Relaxed structures: amorphous Ba2P2O7 on GaN

The learned potential PET-MAD made the insulator by melting and quenching. DFT then relaxed each cell, the stacks only partly.

A periodic stack with two interfaces, and hydrogen caps where the channel is cut (Ba20Ga120H18N120O79P20), relaxed in r2SCAN:
377
Lattice="9.5674 5.5237 0 -9.5674 5.5237 0 0 0 50.0018" pbc="T T T"
Ga 1.63 2.679 0.001
Ga 0.246 5.691 0.041
Ga 4.686 2.745 0.05
Ga -6.384 5.255 0.082
Ga -3.151 5.519 0.05
Ga 9.506 5.499 0.064
Ga -1.596 8.336 0.111
N -0.037 1.856 0.536
N -3.156 1.959 0.616
N 1.684 4.525 0.589
N 4.697 4.576 0.617
N -1.461 4.717 0.576
N 7.825 4.687 0.582
N -6.387 7.205 0.628
N -3.22 7.387 0.57
N -4.69 4.553 0.66
N -0.01 7.468 0.718
N 1.493 10.1 0.702
N 3.193 7.379 0.76
Ga -0.009 1.848 2.562
Ga -3.191 1.864 2.563
Ga -4.771 4.582 2.594
Ga -1.569 4.619 2.566
Ga 1.622 4.597 2.557
Ga 4.765 4.611 2.567
Ga 7.944 4.623 2.572
Ga -6.38 7.338 2.589
Ga -3.197 7.369 2.583
Ga 0.011 7.381 2.623
Ga 3.191 7.365 2.625
Ga 1.581 10.111 2.615
N 0 0 3.237
N -4.784 2.762 3.237
N -1.595 2.762 3.237
N 1.595 2.762 3.237
N 4.784 2.762 3.237
N -6.378 5.524 3.237
N -3.189 5.524 3.237
N 0 5.524 3.237
N 3.189 5.524 3.237
N 6.378 5.524 3.237
N -1.595 8.286 3.237
N 1.595 8.286 3.237
Ga 0 0 5.194
Ga -4.784 2.762 5.194
Ga -1.595 2.762 5.194
Ga 1.595 2.762 5.194
Ga 4.784 2.762 5.194
Ga -6.378 5.524 5.194
Ga -3.189 5.524 5.194
Ga 0 5.524 5.194
Ga 3.189 5.524 5.194
Ga 6.378 5.524 5.194
Ga -1.595 8.286 5.194
Ga 1.595 8.286 5.194
N -3.189 1.841 5.835
N 0 1.841 5.835
N 3.189 1.841 5.835
N -7.973 4.603 5.835
N -4.784 4.603 5.835
N -1.595 4.603 5.835
N 1.595 4.603 5.835
N 4.784 4.603 5.835
N 7.973 4.603 5.835
N -3.189 7.365 5.835
N 0 7.365 5.835
N 3.189 7.365 5.835
Ga -3.189 1.841 7.792
Ga 0 1.841 7.792
Ga 3.189 1.841 7.792
Ga -7.973 4.603 7.792
Ga -4.784 4.603 7.792
Ga -1.595 4.603 7.792
Ga 1.595 4.603 7.792
Ga 4.784 4.603 7.792
Ga 7.973 4.603 7.792
Ga -3.189 7.365 7.792
Ga 0 7.365 7.792
Ga 3.189 7.365 7.792
N 0 0 8.432
N -4.784 2.762 8.432
N -1.595 2.762 8.432
N 1.595 2.762 8.432
N 4.784 2.762 8.432
N -6.378 5.524 8.432
N -3.189 5.524 8.432
N 0 5.524 8.432
N 3.189 5.524 8.432
N 6.378 5.524 8.432
N -1.595 8.286 8.432
N 1.595 8.286 8.432
Ga 0 0 10.389
Ga -4.784 2.762 10.389
Ga -1.595 2.762 10.389
Ga 1.595 2.762 10.389
Ga 4.784 2.762 10.389
Ga -6.378 5.524 10.389
Ga -3.189 5.524 10.389
Ga 0 5.524 10.389
Ga 3.189 5.524 10.389
Ga 6.378 5.524 10.389
Ga -1.595 8.286 10.389
Ga 1.595 8.286 10.389
N -3.189 1.841 11.029
N 0 1.841 11.029
N 3.189 1.841 11.029
N -7.973 4.603 11.029
N -4.784 4.603 11.029
N -1.595 4.603 11.029
N 1.595 4.603 11.029
N 4.784 4.603 11.029
N 7.973 4.603 11.029
N -3.189 7.365 11.029
N 0 7.365 11.029
N 3.189 7.365 11.029
H -3.189 1.841 12.049
H 0 1.841 12.049
H 3.189 1.841 12.049
H -7.973 4.603 12.049
H -1.595 4.603 12.049
H 4.784 4.603 12.049
H -3.189 7.365 12.049
H 0 7.365 12.049
H 3.189 7.365 12.049
H -3.189 1.841 16.009
H 0 1.841 16.009
H 3.189 1.841 16.009
H -7.973 4.603 16.009
H -1.595 4.603 16.009
H 4.784 4.603 16.009
H -3.189 7.365 16.009
H 0 7.365 16.009
H 3.189 7.365 16.009
N -3.189 1.841 17.029
N 0 1.841 17.029
N 3.189 1.841 17.029
N -7.973 4.603 17.029
N -4.784 4.603 17.029
N -1.595 4.603 17.029
N 1.595 4.603 17.029
N 4.784 4.603 17.029
N 7.973 4.603 17.029
N -3.189 7.365 17.029
N 0 7.365 17.029
N 3.189 7.365 17.029
Ga 0 0 17.669
Ga -4.784 2.762 17.669
Ga -1.595 2.762 17.669
Ga 1.595 2.762 17.669
Ga 4.784 2.762 17.669
Ga -6.378 5.524 17.669
Ga -3.189 5.524 17.669
Ga 0 5.524 17.669
Ga 3.189 5.524 17.669
Ga 6.378 5.524 17.669
Ga -1.595 8.286 17.669
Ga 1.595 8.286 17.669
N 0 0 19.626
N -4.784 2.762 19.626
N -1.595 2.762 19.626
N 1.595 2.762 19.626
N 4.784 2.762 19.626
N -6.378 5.524 19.626
N -3.189 5.524 19.626
N 0 5.524 19.626
N 3.189 5.524 19.626
N 6.378 5.524 19.626
N -1.595 8.286 19.626
N 1.595 8.286 19.626
Ga -3.189 1.841 20.266
Ga 0 1.841 20.266
Ga 3.189 1.841 20.266
Ga -7.973 4.603 20.266
Ga -4.784 4.603 20.266
Ga -1.595 4.603 20.266
Ga 1.595 4.603 20.266
Ga 4.784 4.603 20.266
Ga 7.973 4.603 20.266
Ga -3.189 7.365 20.266
Ga 0 7.365 20.266
Ga 3.189 7.365 20.266
N -3.189 1.841 22.223
N 0 1.841 22.223
N 3.189 1.841 22.223
N -7.973 4.603 22.223
N -4.784 4.603 22.223
N -1.595 4.603 22.223
N 1.595 4.603 22.223
N 4.784 4.603 22.223
N 7.973 4.603 22.223
N -3.189 7.365 22.223
N 0 7.365 22.223
N 3.189 7.365 22.223
Ga 0 0 22.863
Ga -4.784 2.762 22.863
Ga -1.595 2.762 22.863
Ga 1.595 2.762 22.863
Ga 4.784 2.762 22.863
Ga -6.378 5.524 22.863
Ga -3.189 5.524 22.863
Ga 0 5.524 22.863
Ga 3.189 5.524 22.863
Ga 6.378 5.524 22.863
Ga -1.595 8.286 22.863
Ga 1.595 8.286 22.863
N 0 0 24.82
N -4.784 2.762 24.82
N -1.595 2.762 24.82
N 1.595 2.762 24.82
N 4.784 2.762 24.82
N -6.378 5.524 24.82
N -3.189 5.524 24.82
N 0 5.524 24.82
N 3.189 5.524 24.82
N 6.378 5.524 24.82
N -1.595 8.286 24.82
N 1.595 8.286 24.82
Ga 0.012 1.868 25.442
Ga -4.776 4.602 25.438
Ga -1.62 10.108 25.439
Ga 3.187 1.859 25.477
Ga -1.596 4.584 25.455
Ga 1.598 4.586 25.487
Ga 4.809 4.614 25.493
Ga 6.382 7.35 25.506
Ga -3.179 7.376 25.493
Ga -0.007 7.371 25.487
Ga 3.187 7.361 25.46
Ga 1.575 10.132 25.452
N 0.078 1.911 27.346
N -1.642 10.017 27.319
N -1.601 4.534 27.38
N -4.783 4.603 27.397
N 4.853 4.637 27.43
N -6.343 7.381 27.442
N 3.178 7.364 27.438
N 1.522 10.159 27.431
N 1.616 4.57 27.461
N 0.022 7.338 27.473
N 6.347 7.344 27.483
N -3.163 7.359 27.478
Ga -6.401 5.541 27.922
Ga -0.011 5.467 27.938
Ga 9.402 5.597 27.882
Ga 4.819 2.803 28.013
Ga -3.163 5.505 27.966
Ga 3.224 5.495 27.991
Ga 1.586 8.306 28.036
Ga 4.781 8.286 28.015
Ga -1.555 2.579 28.136
Ga -1.56 8.295 28.224
Ga 1.626 2.719 28.262
Ga 6.57 5.542 28.315
O 8.252 6.193 29.258
O -6.354 5.256 29.788
O -0.317 5.256 29.831
O -5.104 3.029 29.906
O 4.726 3.076 29.918
O -1.872 3.199 29.901
O 3.259 5.199 29.873
O -2.858 5.52 29.89
O 1.929 8.623 29.916
O -1.346 8.536 29.997
O 1.66 2.495 30.056
O 5.76 5.38 30.124
P -1.656 4.645 30.345
P -6.354 3.812 30.407
P 4.535 4.533 30.493
Ba -0.085 10.459 31.123
Ba 1.293 4.32 31.814
O -6.268 4.036 31.893
O -1.563 4.641 31.86
Ba -6.046 6.976 31.861
O 4.249 4.363 31.982
Ba -1.828 7.28 32.201
Ba -3.722 3.073 32.352
O 0.533 8.448 32.946
O 8.068 6.011 33.063
O 0.771 1.624 33.218
O -4.032 5.676 33.249
O 0.262 6.046 33.583
O 2.572 7.051 33.781
P 1.077 7.356 33.894
P -0.413 1.028 33.982
O -4.843 7.797 34.218
P -4.041 6.519 34.578
Ba 4.432 5.076 34.747
O 5.822 7.677 34.733
O -1.148 2.277 34.782
O -2.563 6.923 34.886
O 0.025 0.036 35.066
O 0.71 7.768 35.353
Ba -7.118 4.597 35.516
P -2.548 2.046 35.656
O -4.662 5.681 35.711
O 2.385 4.101 35.954
Ba -0.436 5.32 36.012
O 7.099 6.185 36.274
Ba -1.53 8.989 36.358
O 2.04 1.654 36.7
O -2.391 3.181 36.66
O 5.394 3.86 36.987
P 2.13 3.12 37.081
Ba -0.284 1.135 37.795
O 0.84 3.549 37.829
O 3.094 8.711 37.814
O -2.1 6.568 37.891
O 0.801 9.641 37.933
O 3.273 3.213 38.217
Ba -4.058 4.464 38.302
P 4.82 3.598 38.353
O 1.09 7.126 38.363
P 1.71 8.498 38.42
O -4.128 7.717 38.895
P -2.514 7.415 39.123
O -1.814 8.758 39.121
O 4.904 4.653 39.392
O -2.063 3.19 39.824
Ba -0.125 5.154 39.965
O 1.873 8.698 40.083
O -0.761 1.085 40.281
O -2.394 6.554 40.356
O -5.284 3.896 40.603
P -1.846 2.03 40.789
P -6.696 3.952 41.077
O 6.525 6.829 41.314
O -7.324 5.274 41.381
Ba -0.57 9.816 41.445
O 1.637 4.226 41.678
Ba 4.215 5.738 41.718
O -1.144 2.793 42.082
O 2.67 8.501 42.368
O 4.679 3.384 42.51
O -0.306 5.401 42.807
O -2.369 8.897 42.756
P 0.999 4.652 43.002
O 0.121 0.852 43.229
Ba -6.616 7.161 43.216
P -0.57 2.157 43.456
P -3.691 8.666 43.459
Ba -2.952 4.625 43.738
O 4.71 7.822 43.687
O 0.583 3.232 43.79
P 3.465 8.674 43.825
O 2.011 5.28 43.918
O -5.792 4.644 43.961
O -3.813 7.177 43.955
O -1.659 2.253 44.471
O 5.742 4.066 44.694
O 2.512 8.214 44.905
Ba 5.807 6.501 45.993
O 3.258 1.911 46.112
Ba 1.03 6.242 46.198
O -0.099 9.123 46.215
O -3.598 3.745 46.301
O -1.553 5.182 46.339
Ba -7.247 4.857 46.538
Ba -3.296 7.695 46.483
O 2.781 4.317 46.946
P -2.528 4.356 47.202
O 7.362 4.775 47.188
P 3.029 2.874 47.292
P -0.869 9.612 47.426
O -1.849 3.249 48.067
O 1.867 2.284 48.16
O 4.365 2.772 48.167
O -3.219 5.403 48.167
O 0.091 10.556 48.224
O -1.212 8.312 48.258
O -6.438 3.808 48.733
O 4.813 6.507 48.692
O 1.533 6.522 48.76
Ga 3.189 5.702 49.788
Ga 4.664 8.215 49.85
Ga 1.695 8.238 49.916
Ga -1.6 2.882 49.956
Ga 6.137 5.682 49.958

A periodic stack with two interfaces, and hydrogen caps where the channel is cut (Ba20Ga120H18N120O79P20), relaxed in r2SCAN:
377
Lattice="9.5674 5.5237 0 -9.5674 5.5237 0 0 0 50.8584" pbc="T T T"
Ga -0.028 0.017 0.015
Ga -6.331 5.54 0
Ga 0.017 5.504 0.035
Ga 6.405 5.532 0.003
Ga 1.623 8.256 -0.002
Ga 4.776 2.757 0.091
Ga -3.19 5.52 0.082
Ga 3.164 5.529 0.075
Ga -1.595 8.296 0.082
N -7.954 4.603 0.524
N -0.053 1.833 0.622
N -1.587 4.612 0.594
N 4.785 4.613 0.587
N 0.004 7.364 0.633
N 6.378 7.363 0.59
N -4.779 4.608 0.677
N 1.589 4.558 0.652
N 7.974 4.606 0.706
N 3.161 7.348 0.706
N -6.371 7.354 0.676
N -3.179 7.375 0.68
Ga -3.182 1.849 2.545
Ga -0.015 1.848 2.557
Ga 3.181 1.84 2.602
Ga -7.969 4.605 2.565
Ga -4.786 4.6 2.602
Ga -1.591 4.594 2.569
Ga 1.593 4.59 2.59
Ga 4.787 4.61 2.59
Ga 7.972 4.609 2.621
Ga -3.187 7.364 2.619
Ga 0.003 7.363 2.595
Ga 3.19 7.367 2.615
N 0 0 3.237
N -4.784 2.762 3.237
N -1.595 2.762 3.237
N 1.595 2.762 3.237
N 4.784 2.762 3.237
N -6.378 5.524 3.237
N -3.189 5.524 3.237
N 0 5.524 3.237
N 3.189 5.524 3.237
N 6.378 5.524 3.237
N -1.595 8.286 3.237
N 1.595 8.286 3.237
Ga 0 0 5.194
Ga -4.784 2.762 5.194
Ga -1.595 2.762 5.194
Ga 1.595 2.762 5.194
Ga 4.784 2.762 5.194
Ga -6.378 5.524 5.194
Ga -3.189 5.524 5.194
Ga 0 5.524 5.194
Ga 3.189 5.524 5.194
Ga 6.378 5.524 5.194
Ga -1.595 8.286 5.194
Ga 1.595 8.286 5.194
N -3.189 1.841 5.835
N 0 1.841 5.835
N 3.189 1.841 5.835
N -7.973 4.603 5.835
N -4.784 4.603 5.835
N -1.595 4.603 5.835
N 1.595 4.603 5.835
N 4.784 4.603 5.835
N 7.973 4.603 5.835
N -3.189 7.365 5.835
N 0 7.365 5.835
N 3.189 7.365 5.835
Ga -3.189 1.841 7.792
Ga 0 1.841 7.792
Ga 3.189 1.841 7.792
Ga -7.973 4.603 7.792
Ga -4.784 4.603 7.792
Ga -1.595 4.603 7.792
Ga 1.595 4.603 7.792
Ga 4.784 4.603 7.792
Ga 7.973 4.603 7.792
Ga -3.189 7.365 7.792
Ga 0 7.365 7.792
Ga 3.189 7.365 7.792
N 0 0 8.432
N -4.784 2.762 8.432
N -1.595 2.762 8.432
N 1.595 2.762 8.432
N 4.784 2.762 8.432
N -6.378 5.524 8.432
N -3.189 5.524 8.432
N 0 5.524 8.432
N 3.189 5.524 8.432
N 6.378 5.524 8.432
N -1.595 8.286 8.432
N 1.595 8.286 8.432
Ga 0 0 10.389
Ga -4.784 2.762 10.389
Ga -1.595 2.762 10.389
Ga 1.595 2.762 10.389
Ga 4.784 2.762 10.389
Ga -6.378 5.524 10.389
Ga -3.189 5.524 10.389
Ga 0 5.524 10.389
Ga 3.189 5.524 10.389
Ga 6.378 5.524 10.389
Ga -1.595 8.286 10.389
Ga 1.595 8.286 10.389
N -3.189 1.841 11.029
N 0 1.841 11.029
N 3.189 1.841 11.029
N -7.973 4.603 11.029
N -4.784 4.603 11.029
N -1.595 4.603 11.029
N 1.595 4.603 11.029
N 4.784 4.603 11.029
N 7.973 4.603 11.029
N -3.189 7.365 11.029
N 0 7.365 11.029
N 3.189 7.365 11.029
H -3.189 1.841 12.049
H 0 1.841 12.049
H 3.189 1.841 12.049
H -7.973 4.603 12.049
H -1.595 4.603 12.049
H 4.784 4.603 12.049
H -3.189 7.365 12.049
H 0 7.365 12.049
H 3.189 7.365 12.049
H -3.189 1.841 16.009
H 0 1.841 16.009
H 3.189 1.841 16.009
H -7.973 4.603 16.009
H -1.595 4.603 16.009
H 4.784 4.603 16.009
H -3.189 7.365 16.009
H 0 7.365 16.009
H 3.189 7.365 16.009
N -3.189 1.841 17.029
N 0 1.841 17.029
N 3.189 1.841 17.029
N -7.973 4.603 17.029
N -4.784 4.603 17.029
N -1.595 4.603 17.029
N 1.595 4.603 17.029
N 4.784 4.603 17.029
N 7.973 4.603 17.029
N -3.189 7.365 17.029
N 0 7.365 17.029
N 3.189 7.365 17.029
Ga 0 0 17.669
Ga -4.784 2.762 17.669
Ga -1.595 2.762 17.669
Ga 1.595 2.762 17.669
Ga 4.784 2.762 17.669
Ga -6.378 5.524 17.669
Ga -3.189 5.524 17.669
Ga 0 5.524 17.669
Ga 3.189 5.524 17.669
Ga 6.378 5.524 17.669
Ga -1.595 8.286 17.669
Ga 1.595 8.286 17.669
N 0 0 19.626
N -4.784 2.762 19.626
N -1.595 2.762 19.626
N 1.595 2.762 19.626
N 4.784 2.762 19.626
N -6.378 5.524 19.626
N -3.189 5.524 19.626
N 0 5.524 19.626
N 3.189 5.524 19.626
N 6.378 5.524 19.626
N -1.595 8.286 19.626
N 1.595 8.286 19.626
Ga -3.189 1.841 20.266
Ga 0 1.841 20.266
Ga 3.189 1.841 20.266
Ga -7.973 4.603 20.266
Ga -4.784 4.603 20.266
Ga -1.595 4.603 20.266
Ga 1.595 4.603 20.266
Ga 4.784 4.603 20.266
Ga 7.973 4.603 20.266
Ga -3.189 7.365 20.266
Ga 0 7.365 20.266
Ga 3.189 7.365 20.266
N -3.189 1.841 22.223
N 0 1.841 22.223
N 3.189 1.841 22.223
N -7.973 4.603 22.223
N -4.784 4.603 22.223
N -1.595 4.603 22.223
N 1.595 4.603 22.223
N 4.784 4.603 22.223
N 7.973 4.603 22.223
N -3.189 7.365 22.223
N 0 7.365 22.223
N 3.189 7.365 22.223
Ga 0 0 22.863
Ga -4.784 2.762 22.863
Ga -1.595 2.762 22.863
Ga 1.595 2.762 22.863
Ga 4.784 2.762 22.863
Ga -6.378 5.524 22.863
Ga -3.189 5.524 22.863
Ga 0 5.524 22.863
Ga 3.189 5.524 22.863
Ga 6.378 5.524 22.863
Ga -1.595 8.286 22.863
Ga 1.595 8.286 22.863
N 0 0 24.82
N -4.784 2.762 24.82
N -1.595 2.762 24.82
N 1.595 2.762 24.82
N 4.784 2.762 24.82
N -6.378 5.524 24.82
N -3.189 5.524 24.82
N 0 5.524 24.82
N 3.189 5.524 24.82
N 6.378 5.524 24.82
N -1.595 8.286 24.82
N 1.595 8.286 24.82
Ga 0.004 1.823 25.389
Ga -1.621 4.606 25.369
Ga 1.62 4.61 25.371
Ga -3.198 7.364 25.424
Ga 3.182 1.839 25.517
Ga -4.799 4.605 25.48
Ga 4.793 4.614 25.522
Ga 7.979 4.621 25.508
Ga 0.014 7.365 25.466
Ga 3.185 7.365 25.54
Ga 6.387 7.354 25.51
Ga 1.593 10.122 25.532
N 0.024 1.797 27.284
N -1.711 4.631 27.288
N 1.658 4.657 27.261
N -3.226 7.369 27.349
N -4.829 4.635 27.413
N -3.082 1.83 27.489
N 4.829 4.624 27.506
N 0.001 7.269 27.451
N 3.206 7.365 27.521
N -1.542 10.109 27.476
N 1.582 10.095 27.485
N 3.124 1.895 27.556
Ga -0.028 5.346 27.784
Ga -1.445 2.834 27.899
Ga 1.447 2.89 27.921
Ga -1.595 8.243 27.915
Ga -3.259 5.534 27.985
Ga -4.721 2.783 28.102
Ga 4.786 2.774 28.05
Ga 0.045 0.051 28.167
Ga -6.41 5.499 28.227
Ga 3.194 5.503 28.169
Ga 1.568 8.262 28.228
Ga 6.457 5.503 28.271
O -0.028 3.758 29.161
O -4.384 2.96 29.838
O -1.801 7.981 29.787
O 0.066 0.551 29.937
O 2.84 5.073 29.913
O -3.038 5.823 29.879
O -4.359 8.023 29.942
O -6.427 5.531 30.019
O 1.246 8.147 30.035
O 6.61 5.406 30.086
P -3.065 7.281 30.397
Ba 0.636 5.735 30.87
Ba -2.455 2.232 31.107
Ba 2.026 1.776 31.211
Ba -0.611 9.718 31.359
Ba 3.402 8.876 31.454
Ba 4.699 4.849 31.761
O -2.877 7.386 31.897
O -0.158 3.369 32.348
O 5.146 7.2 32.562
O 2.175 5.329 33.085
O -7.512 5.304 33.21
O -5.662 7.043 33.473
P -0.61 3.716 33.754
O -2.128 3.806 33.88
O -0.22 5.356 33.919
P -6.246 5.727 33.941
O 1.047 7.467 33.887
O -5.189 4.623 33.982
O 6.018 4.741 34.126
P 1.248 5.993 34.053
Ba -3.082 6.38 34.238
O -1.008 10.262 34.151
Ba 5.421 7.614 34.831
O 0.09 2.995 34.858
P 7.272 4.514 34.913
O -6.742 5.911 35.484
O 1.618 5.575 35.554
O -2.284 8.707 35.684
Ba 0.944 9.407 35.778
O 7.149 5.686 36.096
O 2.936 7.615 36.262
O 3.976 5.322 36.486
P 2.75 6.168 36.574
O -4.494 5.899 36.785
P -6.006 6.137 36.932
O 3.304 2.079 37.268
Ba 0.804 2.965 37.299
O -0.226 0.295 37.411
P 7.863 6.161 37.497
O -1.935 2.15 37.556
Ba 5.455 3.518 37.601
O -6.76 5.168 37.801
O 0.323 7.708 37.811
O 2.032 5.825 37.933
O -0.392 5.267 38.251
O 7.116 5.41 38.591
P 0.565 6.404 38.55
Ba -3.061 4.339 38.75
O 4.186 8.611 39.337
Ba 1.485 9.409 39.703
O 1.466 2.963 40.01
O 0.924 6.646 40
O -2.6 6.681 39.965
O 5.643 3.282 40.483
P -2.54 7.912 40.79
P 4.426 8.171 40.782
O -1.382 8.833 40.814
O 0.767 0.648 40.976
P 0.776 2.127 41.014
O 4.444 6.641 40.962
O -0.831 2.633 41.166
O -3.758 3.221 41.235
Ba 6.923 5.895 41.278
O 3.303 8.776 41.678
O -5.679 7.441 41.847
P 4.976 2.913 41.979
Ba 2.237 5.692 42.114
O -3.169 7.652 42.289
O 0.974 2.757 42.531
P -0.546 3.342 42.608
O -0.594 4.805 42.613
O 4.825 4.205 42.699
Ba -4.841 5.126 42.966
O -1.377 2.641 43.675
O 7.734 5.638 43.766
O 2.215 6.091 44.576
P -1.395 1.203 44.721
O -4.721 7.587 44.781
O -0.006 1.161 45.273
O -5.712 5.318 45.317
O -2.494 1.605 45.659
Ba 5.703 4.592 45.678
P -5.534 6.777 45.765
P 2.662 6.867 45.8
O 2.358 8.337 45.791
O 4.08 6.522 46.218
O 2.766 1.845 46.298
Ba -8.087 4.938 46.938
O 1.633 6.233 46.987
O -4.482 6.584 47.035
O -1.566 9.944 46.997
Ba 0.359 3.256 47.33
Ba -3.793 3.216 47.364
P 1.63 6.405 48.547
P -1.619 9.993 48.504
P -4.693 6.553 48.588
O -1.685 2.991 48.87
O -5.97 5.766 48.944
O 6.694 5.252 49
O 0.358 5.64 48.996
O 1.521 7.882 48.958
O -0.318 10.723 49.018
O 1.55 2.365 49.056
O 2.875 5.697 49.077
O -3.458 5.772 49.069
O -4.725 7.996 49.077
O 4.392 8.348 49.111
O -1.635 8.562 49.093
Ga -1.611 2.765 50.643
Ga 1.579 2.702 50.784
Ga 4.75 8.274 50.823
